Relaxed structures: amorphous Zn66Si18Ga16 oxide

A learned potential made each cell by melting and quenching, and DFT then relaxed it at 0 K.

A cell of the glass, with its volume free (Ga8O58Si8Zn30), relaxed in r2SCAN+rVV10:
104
Lattice="10.7915 0 0 0 10.7915 0 0 0 10.7915" pbc="T T T"
O 1.657 6.998 0.014
O 6.922 0.77 0.154
O 3.581 2.455 0.35
O 0.586 2.949 0.609
Zn 5.962 10.025 0.59
O 3.795 5.175 1.027
Zn 2.417 3.607 1.248
Zn 8.476 5.433 1.173
O 2.846 8.921 1.251
O 6.589 5.8 1.377
O 4.386 0.121 1.634
Zn 5.76 7.478 1.706
O 1.691 0.572 1.817
O 6.055 2.871 1.804
Zn 2.177 6.319 1.798
Ga 5.364 4.587 1.931
Si 2.931 10.309 2.108
O 9.764 1.551 2.295
Ga 10.648 3.324 2.345
O 6.626 9.108 2.267
O 8.984 4.151 2.507
O 1.351 4.625 2.467
Ga 5.181 1.458 2.639
O 0.064 9.247 2.587
Ga 0.093 0.23 2.845
Zn 8.014 2.3 2.91
O 6.793 0.721 3.267
O 9.599 7.028 3.391
O 4.72 7.176 3.417
O 1.5 7.084 3.494
Si 0.125 7.979 3.579
Si 6.793 9.924 3.651
O 2.881 10.042 3.698
O 5.213 4.645 3.808
O 4.232 2.049 4.033
O 0.223 3.275 4.226
Si 5.586 6.138 4.344
O 7.212 6.271 4.279
O 8.225 9.517 4.314
Zn 8.707 4.717 4.431
Zn 1.06 5.241 4.432
Zn 3.682 8.458 4.529
O 0.216 0.663 4.691
Ga 8.409 7.655 4.681
O 5.577 9.558 4.698
O 7.715 3.055 4.789
Zn 3.125 0.77 4.971
Zn 5.721 2.94 4.996
O 10.741 8.515 5.126
Si 0.528 2.152 5.332
Zn 9.781 10.111 5.575
O 9.983 5.393 5.733
O 2.055 2.167 5.854
O 5.157 6.355 5.896
O 6.238 1.181 6.184
O 2.015 5.037 6.205
O 2.868 8.133 6.224
Zn 8.143 1.917 6.335
Ga 5.379 10.347 6.402
O 8.218 7.813 6.492
O 3.659 0.061 6.646
O 10.394 2.475 6.65
Zn 1.041 8.214 6.698
Zn 3.107 3.503 6.803
O 5.1 3.741 6.765
Zn 3.249 6.41 6.816
O 8.83 0.182 6.966
Zn 0.283 4.447 7.062
Zn 9.21 6.396 7.257
Ga 5.776 5.394 7.354
Zn 7.815 9.361 7.574
O 0.672 10.019 7.56
Zn 10.547 0.887 7.82
Zn 5.718 2.109 7.766
O 5.916 9.288 7.777
O 7.514 5.303 8.081
O 10.748 7.301 8.108
Zn 2.562 10.317 8.076
O 7.642 2.622 8.241
O 4.493 6.247 8.444
O 3.103 3.577 8.808
O 0.104 4.549 8.937
Zn 4.87 8.192 8.953
Zn 10.433 9.048 8.985
O 4.688 1.39 9.147
Si 7.467 3.985 9.122
O 2.061 1.13 9.263
O 3.058 8.851 9.359
O 8.595 9.425 9.4
O 10.058 1.395 9.638
Si 3.296 2.132 9.56
O 5.957 3.996 9.748
Zn 0.054 6.306 9.827
Zn 8.372 0.527 9.865
Zn 4.138 4.965 9.881
Ga 10.229 3.231 9.983
O 8.54 3.944 10.345
Zn 7.852 7.925 10.411
O 0.778 9.559 10.487
O 5.949 8.237 10.615
Si 2.064 8.579 10.625
Zn 5.766 2.244 10.697
Zn 0.862 0.787 10.776
O 9.216 6.728 10.788

A cell of the glass, with its volume free (Ga6O54Si8Zn29), relaxed in r2SCAN+rVV10:
97
Lattice="10.5683 0 0 0 10.5683 0 0 0 10.5683" pbc="T T T"
O 5.3 3.891 0.113
Zn 3.292 3.974 0.086
Zn 9.442 4.737 0.072
O 1.715 8.212 0.138
Si 2.308 9.695 0.307
O 4.811 7.469 0.352
O 2.914 2.121 0.533
Zn 7.05 7.216 0.554
O 8.92 8.03 0.596
Zn 7.135 1.205 0.707
Zn 0.934 1.855 0.665
O 7.562 5.28 0.693
Zn 2.142 6.511 1.034
O 0.064 6.031 1.132
O 8.895 0.331 1.23
Si 6.44 4.215 1.221
O 10.359 3.193 1.273
O 5.713 0.062 1.447
O 7.175 2.847 1.705
Zn 4.055 1.154 1.836
O 2.941 10.061 1.771
O 2.744 4.613 1.894
Zn 0.84 4.519 2.184
Zn 4.551 7.327 2.27
Zn 9.73 7.475 2.286
O 5.586 4.886 2.477
O 6.436 7.539 2.467
Zn 8.916 2.843 2.582
O 2.739 7.35 2.735
O 0.086 9.27 2.727
Si 9.432 10.356 2.677
Zn 6.393 9.494 2.897
Ga 4.005 4.205 3.19
Zn 2.034 9.34 3.291
O 9.96 1.239 3.415
O 4.224 2.366 3.381
O 8.209 9.765 3.527
Zn 6.848 5.985 3.643
O 8.448 4.352 3.653
O 0.435 5.227 3.929
O 8.876 6.832 3.981
O 1.916 0.944 4.162
Si 9.438 5.338 4.45
O 3.243 5.092 4.645
Zn 2.217 6.89 4.563
Si 0.454 1.421 4.709
O 5.963 8.966 4.735
Ga 3.538 1.543 4.884
Zn 7.952 8.382 5.049
O 2.441 8.746 5.093
O 0.403 2.966 5.199
O 5.997 5.453 5.264
Ga 1.597 4.423 5.373
O 4.584 0.452 5.834
O 0.012 0.452 5.899
O 2.975 2.911 6.01
Zn 0.79 9.135 5.981
Si 5.75 9.92 6.037
O 9.276 5.122 6.075
O 1.244 6.113 6.14
O 9.512 8.778 6.134
Zn 4.477 5.881 6.172
O 7.179 10.449 6.517
Zn 7.292 5.216 6.667
Ga 8.963 0.028 6.908
O 7.65 7.189 6.855
Zn 9.609 7.12 7.136
Zn 3.265 8.653 7.065
Zn 10.047 3.582 7.166
O 5.171 8.905 7.238
O 8.921 1.944 7.267
O 3.396 6.646 7.506
Si 2.548 2.841 7.58
O 1.404 4.017 7.641
O 6.953 3.589 7.675
O 1.567 8.916 7.766
Ga 1.669 5.974 8.035
O 1.989 1.429 8.084
Ga 6.468 7.787 8.09
Si 8.026 2.62 8.468
O 3.842 3.12 8.539
O 5.813 6.08 8.497
Zn 0.819 10.483 8.533
O 10.533 6.425 8.636
O 9.521 10.116 8.593
Zn 5.551 4.139 8.793
O 9.179 3.65 9.081
Zn 3.503 1.296 9.422
O 7.259 1.616 9.446
Zn 4.143 6.594 9.388
O 6.872 8.738 9.626
O 2.515 5.569 9.808
O 3.571 10.004 9.82
Zn 10.516 7.533 10.171
Zn 8.607 9.699 10.162
O 1.071 0.13 10.514
Zn 5.255 9.351 10.542

A cell of the glass, with its volume free (Ga8O58Si8Zn30), relaxed in r2SCAN+rVV10:
104
Lattice="10.8238 0 0 0 10.8238 0 0 0 10.8238" pbc="T T T"
O 1.293 8.523 0.113
Zn 3.995 4.726 0.193
O 7.145 1.773 0.342
Zn 5.303 8.523 0.288
Zn 0.345 6.876 0.521
O 6.053 10.256 0.519
O 5.846 4.116 0.585
O 2.699 5.792 0.975
O 9.583 7.85 1.148
Zn 8.903 1.337 1.219
O 9.496 3.172 1.179
Zn 8.012 6.666 1.249
O 4.498 1.382 1.491
O 1.545 1.949 1.583
Ga 5.931 2.64 1.671
O 6.421 7.72 1.732
O 8.652 10.37 1.775
Zn 1.979 8.735 2.031
O 3.872 8.869 2.062
Zn 0.28 3.242 2.175
Zn 6.992 9.613 2.275
Ga 3.099 2.29 2.447
Si 2.211 5.779 2.495
O 1.029 6.921 2.525
O 4.391 3.573 2.699
Zn 9.865 9.214 2.715
Zn 4.347 10.616 2.71
Zn 8.446 3.957 2.797
O 8.703 5.777 2.836
Zn 4.899 7.438 2.908
O 7.155 2.568 3.037
O 1.58 4.377 3.029
O 0.809 9.797 3.016
O 3.497 6.102 3.518
Zn 10.109 6.693 3.733
O 5.971 10.356 3.747
O 3.152 1.065 3.873
O 10.019 3.245 3.857
Zn 1.281 0.243 4.264
Ga 4.21 4.521 4.263
O 9.04 8.355 4.318
O 10.122 0.703 4.748
O 5.46 7.582 4.777
Zn 6.631 2.675 4.874
Si 9.804 2.258 5.12
Zn 1.073 4.225 5.06
O 2.93 3.584 5.207
O 5.753 4.388 5.205
O 0.585 6.151 5.189
Zn 7.513 7.752 5.334
Zn 9.456 9.887 5.639
Ga 5.956 10.466 5.558
Ga 3.434 1.863 5.701
O 2.683 7.853 5.722
O 8.351 2.528 5.844
O 5.368 1.42 5.937
Si 4.339 7.845 5.908
O 2.066 0.589 6.092
O 0.128 2.831 6.154
Si 1.144 7.316 6.164
O 0.302 8.7 6.198
O 7.467 9.693 6.31
O 4.55 9.421 6.395
Zn 6.167 5.378 6.76
O 7.523 6.697 6.927
Zn 2.683 9.824 6.883
O 4.582 6.749 7.069
Zn 0.67 1.312 7.254
Zn 8.702 3.66 7.419
O 10.021 0.085 7.531
O 3.553 2.477 7.578
O 9.888 5.196 7.745
O 1.177 6.756 7.72
Zn 5.505 2.33 7.83
O 6.704 3.863 8.066
Zn 10.744 9.115 8.12
O 1.697 4.304 8.18
Zn 7.487 9.118 8.2
Si 0.531 5.408 8.424
O 1.799 9.435 8.493
Zn 8.602 6.605 8.552
Si 2.479 2.983 8.71
Ga 4.88 7.198 8.824
Ga 9.332 0.951 9.01
O 1.377 1.812 8.974
O 9.245 2.741 9.006
O 9.24 8.404 9.001
O 5.405 1.018 9.264
O 6.358 8.097 9.343
O 7.76 10.8 9.305
O 4.927 5.518 9.458
Ga 6.532 4.644 9.799
O 3.744 8.268 9.85
O 0.209 5.487 10.029
Si 2.407 9.185 9.983
O 3.291 3.116 10.107
O 8.09 5.568 10.219
Si 6.578 0.527 10.292
Zn 9.518 4.13 10.342
Zn 3.91 1.268 10.459
O 10.169 0.344 10.553
O 2.717 10.627 10.658
Zn 1.124 0.983 10.804
Zn 9.389 9.356 10.802

A cell of the glass, with its volume free (Ga6O54Si8Zn29), relaxed in r2SCAN+rVV10:
97
Lattice="10.6431 0 0 0 10.6431 0 0 0 10.6431" pbc="T T T"
Zn 9.078 5.102 0.095
O 9.605 9.699 0.177
Si 3.484 9.718 0.306
O 0.229 1.78 0.449
O 1.845 9.914 0.427
O 0.535 4.821 0.567
O 4.068 0.55 0.739
O 8.662 6.87 0.951
Zn 7.872 9.972 1.015
O 7.636 1.252 1.185
Zn 3.699 3.964 1.309
Zn 4.695 6.788 1.392
O 0.861 7.365 1.42
O 3.907 8.648 1.508
Zn 5.716 1.324 1.581
O 8.728 3.964 1.623
Zn 9.341 2.083 1.658
O 5.294 3.19 2.113
Ga 1.282 5.708 2.062
O 7.064 8.667 2.121
Zn 6.921 4.093 2.152
O 3.174 5.665 2.185
Si 7.728 7.189 2.226
Zn 2.872 0.972 2.329
O 6.466 6.104 2.291
Zn 1.63 8.799 2.348
O 2.685 2.849 2.656
Zn 5.304 9.068 2.991
O 5.246 0.342 3.248
O 1.934 10.364 3.356
O 10.107 2.287 3.505
Zn 9.288 4.234 3.533
O 0.464 5.068 3.631
O 8.556 7.073 3.669
Zn 1.288 3.207 3.833
Zn 4.284 3.344 3.842
Zn 3.511 6.51 4.092
O 7.476 4.156 4.184
O 5.089 7.61 4.199
O 1.995 7.685 4.212
Zn 6.242 5.758 4.36
O 4.47 4.965 4.844
Si 5.162 0.67 4.869
Zn 0.681 6.519 4.943
Zn 2.604 9.505 4.935
O 4.117 1.903 5.075
Ga 10.404 1.503 5.172
Si 8.233 7.605 5.232
O 7.797 9.129 5.277
O 6.586 1.143 5.466
O 4.481 9.972 5.5
O 1.248 2.504 5.626
Zn 7.351 2.951 5.692
O 7.065 6.687 5.867
O 10.411 10.442 5.921
O 9.611 7.203 6.063
Zn 5.596 8.171 6.07
Zn 8.103 0.109 6.254
O 9.026 2.067 6.267
Zn 2.849 2.16 6.578
Zn 4.907 4.966 6.772
O 0.984 6.129 6.818
O 2.182 9.883 6.8
O 6.589 3.931 7.236
Si 0.642 10.057 7.247
O 4.902 6.769 7.53
Si 10.489 7.079 7.489
O 3.532 3.876 7.578
O 5.726 9.349 7.649
Zn 3.964 10.142 7.719
O 0.171 8.625 7.868
Zn 9.964 2.307 7.957
Zn 1.892 4.837 7.951
O 3.552 1.28 8.142
O 7.996 0.012 8.175
O 0.389 0.5 8.46
O 0.641 3.508 8.608
Si 6.944 9.524 8.68
Si 7.09 3.678 8.768
O 7.673 8.072 8.813
Zn 6.509 6.559 8.872
O 8.361 2.69 9.018
Ga 4.084 2.76 9.015
O 10.024 6.537 8.966
O 2.338 6.337 9.145
Ga 3.902 7.21 9.054
O 7.549 5.06 9.475
O 3.719 9.049 9.478
O 5.862 2.87 9.559
Zn 7.376 1.225 9.798
Zn 9.151 8.02 10.049
O 6.492 10.095 10.148
O 5.094 6.478 10.24
Ga 0.37 0.097 10.308
Ga 1.096 3.248 10.348
Zn 0.945 6.737 10.27
O 2.953 3.275 10.379

A cell of the glass, with its volume free (Ga8O57Si8Zn29), relaxed in r2SCAN+rVV10:
102
Lattice="10.7405 0 0 0 10.7405 0 0 0 10.7405" pbc="T T T"
Ga 2.636 2.913 0.272
Ga 7.638 5.7 0.548
O 3.044 9.892 0.522
Zn 1.459 0.228 0.611
O 8.663 1.115 0.64
Zn 10.405 8.274 0.629
O 6.004 0.202 0.736
O 4.38 3.193 0.739
Si 7.046 1.457 0.787
O 8.877 4.289 0.757
Ga 2.119 6.004 0.899
O 8.764 7.115 0.952
Zn 7.561 8.672 1.233
O 1.713 1.976 1.572
Zn 10.173 5.565 1.733
O 0.718 7.112 1.667
Zn 4.528 9.847 1.664
O 6.255 5.379 1.77
O 5.771 8.38 1.917
O 6.88 2.346 2.13
O 3.389 6.571 2.131
Zn 9.733 0.519 2.164
Zn 5.351 3.601 2.322
O 1.168 4.741 2.271
O 0.66 10.182 2.344
Ga 5.178 6.734 2.468
O 8.23 9.997 2.552
Ga 0.969 3.029 2.872
Zn 8.423 3.466 2.851
O 10.004 2.223 3.185
O 3.342 10.013 3.29
O 9.188 5.275 3.383
Zn 1.712 6.96 3.355
Si 1.719 10.046 3.598
O 8.511 7.817 3.933
Si 8.172 9.402 4.041
O 4.759 4.249 4.051
O 5.703 6.523 4.285
O 7.105 3.683 4.359
O 1.357 8.663 4.432
O 1.903 3.129 4.478
Si 8.904 6.343 4.539
O 1.421 0.511 4.642
Zn 4.77 10.074 4.645
Ga 3.059 4.547 4.74
Si 6.211 5.002 4.835
Zn 10.379 1.237 4.904
O 2.452 6.213 4.94
O 6.79 9.556 4.926
O 9.319 10.211 4.923
Zn 6.299 2.173 5.147
O 4.774 1.145 5.243
Zn 2.928 1.608 5.376
O 7.698 5.801 5.479
O 10.162 6.713 5.494
Zn 6.091 7.753 5.767
Zn 10.566 8.753 5.759
Zn 2.632 7.785 6.025
O 4.312 8.726 6.035
O 10.149 2.548 6.277
O 5.76 4.761 6.41
O 7.659 1.711 6.55
O 3.304 3.805 6.465
Zn 8.01 10.461 6.701
Zn 1.198 3.209 6.884
O 2.008 1.475 7.152
O 1.09 7.837 7.224
Si 8.912 2.462 7.329
Ga 10.685 6.328 7.259
Si 4.499 4.393 7.363
O 9.515 9.43 7.432
O 6.785 7.403 7.515
Zn 4.808 9.767 7.541
O 0.947 4.89 7.647
Zn 7.734 5.595 7.644
O 8.435 3.848 8.011
O 6.589 10.502 8.004
O 4.045 5.773 8.098
Zn 6.007 1.631 8.329
O 4.254 0.682 8.418
O 5.023 3.311 8.416
O 9.33 6.551 8.434
Si 2.654 0.819 8.48
Zn 8.328 8.188 8.502
Zn 0.428 9.242 8.464
O 2.231 9.949 8.54
O 9.344 1.625 8.682
Zn 2.233 5.653 8.819
Zn 5.47 6.877 8.876
O 4.756 8.604 9.285
O 6.624 5.535 9.734
Zn 9.132 0.034 9.756
O 2.102 1.593 9.791
Zn 6.14 9.891 9.843
Zn 8.757 3.154 9.939
Ga 3.004 8.773 9.87
O 2.142 7.183 10.043
O 6.845 2.339 10.134
O 7.954 9.222 10.102
Zn 5.556 3.941 10.182
O 0.036 9.808 10.333
O 2.135 4.58 10.445

A cell of the glass, with its volume free (Ga6O54Si8Zn29), relaxed in r2SCAN+rVV10:
97
Lattice="10.4619 0 0 0 10.4619 0 0 0 10.4619" pbc="T T T"
Ga 0.882 5.524 0.001
O 8.17 8.568 0.026
Zn 0.195 1.165 0.256
Zn 4.386 4.757 0.291
O 6.821 0.327 0.355
O 5.935 3.392 0.355
O 5.403 6.483 0.426
O 0.686 7.353 0.497
O 3.419 1.678 0.629
Zn 7.873 3.465 0.629
O 3.833 9.032 0.552
O 2.715 5.911 0.747
Zn 5.427 1.583 0.812
O 9.186 2.055 1.087
Ga 2.678 7.77 1.303
O 0.598 4.678 1.653
Zn 8.161 0.578 1.918
O 9.602 9.576 1.92
O 1.236 0.707 2.019
Zn 7.985 8.152 2.01
Si 5.207 6.405 2.066
Zn 4.826 9.349 2.344
Zn 2.482 4.637 2.383
O 4.624 4.9 2.39
Ga 2.999 1.277 2.486
Zn 9.972 3.284 2.459
O 8.077 3.947 2.537
Zn 0.422 6.619 2.476
O 4.146 7.486 2.63
O 1.48 8.47 2.631
O 5.011 1.418 2.73
O 6.649 6.645 2.736
Si 0.552 9.824 2.686
O 6.73 9.395 2.882
O 9.15 6.947 3.132
O 2.861 2.96 3.35
Zn 4.98 3.279 3.352
Ga 7.917 5.504 3.375
O 3.319 10.169 3.6
O 1.823 5.933 3.69
O 8.335 0.884 3.839
O 0.063 3.136 4.337
O 0.404 10.084 4.3
Ga 7.442 9.81 4.556
Zn 4.615 0.412 4.768
Zn 10.011 1.271 4.901
Zn 7.27 2.146 4.879
Zn 1.914 3.299 5.042
O 5.984 3.528 4.96
Zn 2.137 9.357 5.014
Zn 9.305 7.278 5.083
O 8.15 5.499 5.219
Si 2.016 6.278 5.23
O 3.065 7.533 5.518
O 6.313 0.417 5.566
Zn 9.34 3.983 5.67
O 0.602 6.89 5.794
O 8.321 8.746 5.77
O 3.476 1.644 5.921
O 2.509 4.957 6.032
O 8.766 2.17 6.214
O 5.767 7.34 6.159
Zn 6.428 5.469 6.285
Zn 4.921 2.866 6.467
Si 4.312 7.878 6.614
O 4.194 9.493 6.566
O 1.488 10.305 6.711
O 1.267 2.446 6.828
Si 2.319 1.211 7.022
O 5.126 4.556 7.406
O 9.754 4.733 7.448
Zn 7.537 7.909 7.386
Zn 5.547 0.04 7.461
Zn 0.349 6.591 7.703
Zn 10.392 9.892 7.834
O 5.937 1.832 7.895
Zn 7.93 1.843 7.893
Zn 3.372 5.281 7.922
O 7.541 6.061 8.022
O 3.893 7.244 8.067
Zn 0.761 3.659 8.202
O 9.754 8.064 8.239
O 2.998 1.216 8.502
O 8.432 0.117 8.633
Si 8.618 5.023 8.634
O 1.533 5.435 8.693
O 6.294 9.069 8.717
Zn 5.831 3.53 8.899
O 7.928 3.562 8.971
O 3.579 3.661 9.35
Si 2.792 2.284 9.728
Zn 4.79 7.96 9.688
Si 7.436 9.808 9.678
O 0.465 10.065 9.709
O 1.204 2.648 9.843
O 9.443 5.425 9.96
Ga 10.027 8.515 10.109
